Relaxed point defects in BeZnGe2As4 (I-42m)

Each is one defect in a periodic cell, named by the atoms that it adds and removes. Nearby atoms may have rearranged, and its site needn't be the most stable one. Unless it was free, the lattice is the bulk crystal's, which may come from another functional.

Co in place of one Ge atom (As24Be6CoGe11Zn6, charge -2, atomic moments summing to 2.5 μB), loosely relaxed in r2SCAN:
48
Lattice="2.7687 -8.306 -5.4933 2.7687 8.306 -5.4933 8.306 -2.7687 5.4933" pbc="T T T"
Ge 5.536 -2.768 -8.237
As 6.99 -1.44 -6.762
As 4.113 1.528 -6.816
As 4.079 -4.075 -6.743
Be 8.296 -2.761 -5.497
Zn 5.489 0.027 -5.525
Zn 5.504 -5.575 -5.446
As 4.009 -6.978 -4.177
As 6.984 -4.073 -4.214
As 12.53 -4.076 -4.22
As 4.084 -1.465 -4.221
As 9.626 -1.45 -4.222
As 7.004 1.454 -4.238
As 4.073 4.082 -4.23
Ge 5.506 -8.284 -2.795
Co 2.766 -5.546 -2.759
Ge 8.318 0.01 -2.751
Ge 5.539 2.763 -2.766
Ge 8.289 -5.534 -2.738
Ge 5.505 -2.801 -2.703
Ge 11.1 -2.736 -2.712
Ge 2.78 -0.014 -2.743
As 6.835 -6.864 -1.273
As 4.185 -4.302 -1.331
As 9.757 -4.213 -1.284
As 1.32 -1.335 -1.277
As 6.859 -1.31 -1.277
As 4.225 1.328 -1.264
As 9.776 1.325 -1.27
As 6.841 4.228 -1.27
As 9.757 -9.766 -1.246
Zn 8.329 -8.253 0.031
Be 5.536 -5.511 -0.018
Be 11.031 -5.536 -0.003
Zn 2.818 -2.801 -0.038
Zn 8.304 -2.771 0.005
Be 0.038 -0.01 -0.006
Be 5.534 -0.012 -0.014
Be 11.07 -0.034 -0.012
Zn 8.302 2.764 0.004
As 9.833 -6.884 1.314
As 6.849 -4.233 1.281
As 4.23 -1.325 1.277
As 9.759 -1.312 1.295
As 6.835 1.303 1.285
Ge 8.348 -5.566 2.697
Ge 5.551 -2.768 2.746
Ge 8.299 -0.002 2.769

Co in place of one Ge atom (As24Be6CoGe11Zn6, atomic moments summing to 1.1 μB), loosely relaxed in r2SCAN:
48
Lattice="2.7687 -8.306 -5.4933 2.7687 8.306 -5.4933 8.306 -2.7687 5.4933" pbc="T T T"
Be 5.545 0.008 -10.948
Ge 5.544 -2.78 -8.248
Ge 8.302 -0.006 -8.231
As 4.119 1.54 -6.937
As 4.086 -4.084 -6.755
As 6.98 -1.453 -6.761
Be 2.767 -2.78 -5.468
Be 8.297 -2.778 -5.494
Zn 5.513 0.057 -5.549
Zn 5.5 -5.551 -5.427
Zn 11.104 0.013 -5.424
As 6.995 -4.077 -4.206
As 12.529 -4.101 -4.22
As 9.612 -1.47 -4.219
As 4.087 -1.416 -4.248
As 6.979 1.475 -4.229
As 4.081 4.062 -4.238
As 4.015 -6.966 -4.111
Co 2.767 -5.543 -2.773
Ge 8.311 0.009 -2.763
Ge 8.301 -5.547 -2.731
Ge 11.075 -2.792 -2.726
Ge 5.54 -2.744 -2.743
Ge 2.773 0.006 -2.748
Ge 5.517 2.767 -2.739
Ge 8.308 5.536 -2.73
As 4.183 -4.291 -1.454
As 9.768 -9.76 -1.26
As 1.331 -1.317 -1.264
As 6.862 -1.294 -1.274
As 9.77 1.315 -1.286
As 6.844 4.22 -1.268
As 6.846 -6.852 -1.245
As 9.748 -4.243 -1.25
As 4.203 1.319 -1.243
Be 5.519 -5.516 -0.009
Zn 2.798 -2.815 -0.034
Zn 8.304 -2.765 0.003
Be 5.526 -0.007 0
Be 11.084 -0.026 -0.029
Zn 8.3 2.755 0.005
As 6.84 -4.216 1.261
As 4.23 -1.339 1.258
As 9.769 -1.311 1.267
As 6.837 1.301 1.28
As 9.843 -6.891 1.363
Ge 8.318 -5.534 2.742
Ge 8.307 0 2.751

Mn in place of one Ge atom (As24Be6Ge11MnZn6, charge +1, atomic moments summing to 2.4 μB), relaxed in r2SCAN:
48
Lattice="2.7687 -8.306 -5.4933 2.7687 8.306 -5.4933 8.306 -2.7687 5.4933" pbc="T T T"
Ge 5.541 -2.778 -8.229
Ge 8.328 -0.014 -8.22
As 4.066 -4.09 -6.761
As 6.996 -1.46 -6.755
As 4.094 1.49 -6.825
Zn 5.522 -5.546 -5.48
Be 8.303 -2.779 -5.483
Zn 5.54 0.022 -5.519
Zn 11.088 0.002 -5.467
Be 8.297 2.766 -5.474
Zn 5.541 5.518 -5.486
Be 2.782 8.288 -5.481
As 4.095 -7.04 -4.177
As 6.98 -4.082 -4.226
As 12.533 -4.097 -4.22
As 9.617 -1.452 -4.225
As 4.072 -1.433 -4.235
As 6.983 1.459 -4.218
As 4.08 4.07 -4.216
Mn 2.766 -5.538 -2.816
Ge 8.295 -5.54 -2.75
Ge 5.537 -2.754 -2.755
Ge 11.086 -2.767 -2.751
Ge 2.763 0.018 -2.75
Ge 8.307 0.005 -2.749
Ge 5.537 2.77 -2.735
Ge 11.07 2.779 -2.736
Ge 8.303 5.523 -2.74
As 9.76 -9.778 -1.257
As 6.846 -6.833 -1.259
As 4.215 -4.242 -1.347
As 9.755 -4.221 -1.287
As 1.33 -1.321 -1.275
As 6.854 -1.3 -1.27
As 4.223 1.312 -1.258
As 9.765 1.313 -1.274
As 6.851 4.228 -1.256
Be 11.069 -5.517 -0.026
Zn 8.301 -2.775 -0.007
Be 5.528 -0.009 0.002
Be 11.07 -0.002 0.005
Zn 8.3 2.755 0.008
As 9.772 -6.805 1.301
As 6.845 -4.222 1.266
As 4.236 -1.329 1.272
As 9.751 -1.311 1.26
As 6.84 1.304 1.282
Ge 8.295 -0.016 2.753

Mn in place of one Ge atom (As24Be6Ge11MnZn6, charge -1, atomic moments summing to 3.7 μB), relaxed in r2SCAN:
48
Lattice="2.7687 -8.306 -5.4933 2.7687 8.306 -5.4933 8.306 -2.7687 5.4933" pbc="T T T"
Ge 5.538 -2.769 -8.25
As 4.081 -4.071 -6.759
As 6.975 -1.436 -6.766
As 4.046 1.473 -6.791
Zn 5.536 -5.554 -5.49
Be 8.288 -2.761 -5.499
Zn 5.488 0.018 -5.493
As 4.074 -7.022 -4.271
As 6.986 -4.073 -4.218
As 12.53 -4.08 -4.226
As 4.079 -1.461 -4.208
As 9.611 -1.453 -4.226
As 7.005 1.454 -4.235
As 4.076 4.068 -4.23
Ge 5.504 -8.291 -2.777
Mn 2.772 -5.541 -2.772
Ge 5.546 2.765 -2.762
Ge 8.284 -5.538 -2.74
Ge 5.542 -2.768 -2.708
Ge 11.078 -2.759 -2.73
Ge 2.774 -0.009 -2.732
Ge 8.322 0.01 -2.746
Ge 8.312 5.535 -2.735
As 6.815 -6.847 -1.275
As 4.263 -4.235 -1.302
As 9.744 -4.213 -1.291
As 1.339 -1.349 -1.263
As 6.869 -1.294 -1.267
As 4.243 1.321 -1.274
As 9.781 1.318 -1.269
As 6.842 4.226 -1.266
As 9.749 -9.771 -1.25
Zn 8.293 -8.282 0.008
Be 5.552 -5.51 0.029
Be 11.05 -5.517 -0.02
Zn 2.82 -2.804 0.007
Zn 8.306 -2.77 0.008
Be 0.023 -0.03 -0.026
Be 5.535 -0.007 0.001
Be 11.05 -0.042 0.022
Zn 8.303 2.761 0.007
As 9.767 -6.833 1.223
As 6.864 -4.226 1.296
As 4.232 -1.322 1.285
As 9.746 -1.317 1.309
As 6.836 1.309 1.287
Ge 8.35 -5.56 2.727
Ge 8.289 -0.002 2.77

Mn in place of one Ge atom (As24Be6Ge11MnZn6, charge -3, atomic moments summing to 3.9 μB), loosely relaxed in r2SCAN:
48
Lattice="2.7687 -8.306 -5.4933 2.7687 8.306 -5.4933 8.306 -2.7687 5.4933" pbc="T T T"
Ge 5.524 -2.786 -8.26
Mn 5.524 2.748 -8.227
As 4.072 -4.08 -6.751
As 6.965 -1.456 -6.769
As 4.018 1.442 -6.743
Zn 5.526 -5.567 -5.468
Be 8.285 -2.756 -5.508
Zn 5.488 0.004 -5.5
As 4.06 -7.018 -4.237
As 6.982 -4.059 -4.21
As 12.539 -4.07 -4.219
As 4.1 -1.485 -4.194
As 9.622 -1.442 -4.24
As 7.018 1.457 -4.246
As 4.075 4.084 -4.24
Ge 5.499 -8.302 -2.795
Ge 8.267 -5.554 -2.759
Ge 2.774 -0.026 -2.751
Ge 8.322 0.006 -2.77
Ge 5.537 2.753 -2.78
Ge 5.535 -2.785 -2.714
Ge 11.059 -2.76 -2.729
As 6.806 -6.859 -1.269
As 4.268 -4.225 -1.268
As 9.731 -4.229 -1.29
As 1.327 -1.349 -1.263
As 6.871 -1.298 -1.284
As 4.236 1.317 -1.267
As 9.765 1.319 -1.276
As 6.836 4.226 -1.274
As 9.756 -9.763 -1.242
Zn 8.31 -8.244 0.003
Be 5.56 -5.489 0.005
Be 11.042 -5.516 -0.02
Zn 2.841 -2.774 -0.005
Zn 8.31 -2.758 0.01
Be 0.042 -0.02 -0.028
Be 5.56 -0.005 -0.007
Be 11.034 -0.031 0.004
Zn 8.312 2.771 0.002
As 9.795 -6.836 1.253
As 6.86 -4.214 1.307
As 4.261 -1.31 1.301
As 9.746 -1.296 1.323
As 6.86 1.306 1.296
Ge 8.344 -5.563 2.697
Ge 5.552 -2.764 2.754
Ge 8.293 -0.002 2.758

Mn in place of one Ge atom (As24Be6Ge11MnZn6, charge -2, atomic moments summing to 4.4 μB), relaxed in r2SCAN:
48
Lattice="2.7687 -8.306 -5.4933 2.7687 8.306 -5.4933 8.306 -2.7687 5.4933" pbc="T T T"
Ge 5.532 -2.781 -8.236
As 6.983 -1.444 -6.768
As 4.026 1.45 -6.755
As 4.072 -4.08 -6.735
Zn 5.522 -5.58 -5.467
Be 8.287 -2.764 -5.504
Zn 5.485 0.009 -5.51
As 4.084 -7.059 -4.239
As 6.981 -4.077 -4.216
As 12.531 -4.079 -4.215
As 4.086 -1.472 -4.203
As 9.617 -1.447 -4.237
As 7.01 1.453 -4.248
As 4.071 4.078 -4.24
Ge 5.522 -8.303 -2.794
Mn 2.768 -5.547 -2.761
Ge 8.327 0.018 -2.756
Ge 5.549 2.765 -2.777
Ge 8.277 -5.543 -2.739
Ge 5.532 -2.783 -2.695
Ge 11.069 -2.747 -2.728
Ge 2.78 -0.009 -2.738
As 6.819 -6.863 -1.282
As 4.27 -4.233 -1.263
As 9.744 -4.212 -1.301
As 1.33 -1.345 -1.274
As 6.874 -1.29 -1.277
As 4.243 1.33 -1.277
As 9.776 1.335 -1.278
As 6.841 4.227 -1.271
As 9.752 -9.769 -1.229
Zn 8.305 -8.251 0.009
Be 5.563 -5.505 0.002
Be 11.029 -5.511 -0.02
Zn 2.829 -2.788 -0.014
Zn 8.304 -2.768 0.003
Be 0.041 -0.036 -0.024
Be 5.542 -0.005 -0.01
Be 11.038 -0.035 -0.002
Zn 8.304 2.766 0.005
As 9.756 -6.811 1.249
As 6.856 -4.221 1.299
As 4.246 -1.322 1.292
As 9.745 -1.31 1.309
As 6.838 1.309 1.289
Ge 8.345 -5.543 2.7
Ge 5.554 -2.766 2.755
Ge 8.288 -0.006 2.779

Mn in place of one Ge atom (As24Be6Ge11MnZn6, atomic moments summing to 3.1 μB), loosely relaxed in r2SCAN:
48
Lattice="2.7687 -8.306 -5.4933 2.7687 8.306 -5.4933 8.306 -2.7687 5.4933" pbc="T T T"
Ge 5.537 -2.787 -8.248
Ge 8.315 -0.029 -8.234
As 4.028 1.461 -6.87
As 6.979 -1.463 -6.764
As 4.081 -4.087 -6.749
Be 8.295 -2.777 -5.5
Zn 5.515 0.043 -5.542
Be 2.781 8.289 -5.477
Zn 5.514 -5.554 -5.445
Zn 11.094 0.017 -5.436
As 4.084 -7.043 -4.172
As 6.998 -4.079 -4.212
As 12.527 -4.106 -4.224
As 9.608 -1.465 -4.228
As 4.088 -1.418 -4.24
As 6.988 1.474 -4.243
As 4.076 4.056 -4.237
Mn 2.772 -5.54 -2.751
Ge 8.318 0.022 -2.768
Ge 5.531 2.766 -2.751
Ge 8.287 -5.555 -2.733
Ge 11.047 -2.813 -2.745
Ge 5.573 -2.716 -2.75
Ge 2.776 0.011 -2.744
Ge 8.312 5.535 -2.725
As 4.277 -4.207 -1.383
As 6.838 -6.863 -1.252
As 9.73 -4.241 -1.265
As 1.338 -1.324 -1.268
As 6.877 -1.274 -1.276
As 4.222 1.324 -1.254
As 9.765 1.322 -1.283
As 6.844 4.221 -1.269
As 9.765 -9.762 -1.247
Be 5.545 -5.514 0.003
Be 11.068 -5.525 0.004
Zn 2.796 -2.81 -0.014
Zn 8.302 -2.762 0.001
Be 5.53 -0.004 0
Be 11.053 -0.027 -0.01
Zn 8.294 2.754 0.004
As 9.773 -6.814 1.308
As 6.846 -4.208 1.276
As 4.242 -1.343 1.266
As 9.751 -1.312 1.286
As 6.835 1.304 1.285
Ge 8.308 -5.518 2.749
Ge 8.296 -0.001 2.763
